Relaxed crystal structures

CsTiBr3 (P63/mmc), relaxed in PBE:
{"group": "P6_3/mmc", "cell": {"a": 7.892, "c": 6.276}, "sites": [["Cs", "2c", "1/3", "2/3", 0.25], ["Ti", "2a", 0, 0, 0], ["Br", "6h", 0.8404, 0.6808, 0.25]]}

TlNiCl3 (P63/mmc), relaxed in PBE:
{"group": "P6_3/mmc", "cell": {"a": 6.988, "c": 5.905}, "sites": [["Tl", "2c", "1/3", "2/3", 0.25], ["Ni", "2a", 0, 0, 0], ["Cl", "6h", 0.8431, 0.6862, 0.25]]}

CuNiCl3 (Cmcm), relaxed in PBE:
{"group": "Cmcm", "cell": {"a": 7.309, "b": 11.677, "c": 6.231}, "sites": [["Cu", "4c", 0, 0.3518, 0.25], ["Ni", "4a", 0, 0, 0], ["Cl", "4c", 0, 0.1558, 0.25], ["Cl", "8g", 0.2161, 0.9147, 0.25]]}

LiFeCl3 (P63/mmc), relaxed in PBE:
{"group": "P6_3/mmc", "cell": {"a": 7.254, "c": 6.837}, "sites": [["Fe", "2c", "1/3", "2/3", 0.25], ["Li", "2a", 0, 0, 0], ["Cl", "6h", 0.1575, 0.315, 0.25]]}

LiVCl3 (P-3m1), relaxed in PBE:
{"group": "P-3m1", "cell": {"a": 7.314, "c": 6.854}, "sites": [["Li", "1a", 0, 0, 0], ["Li", "1b", 0, 0, 0.5], ["V", "2d", "1/3", "2/3", 0.1982], ["Cl", "6i", 0.1557, 0.8443, 0.2498]]}
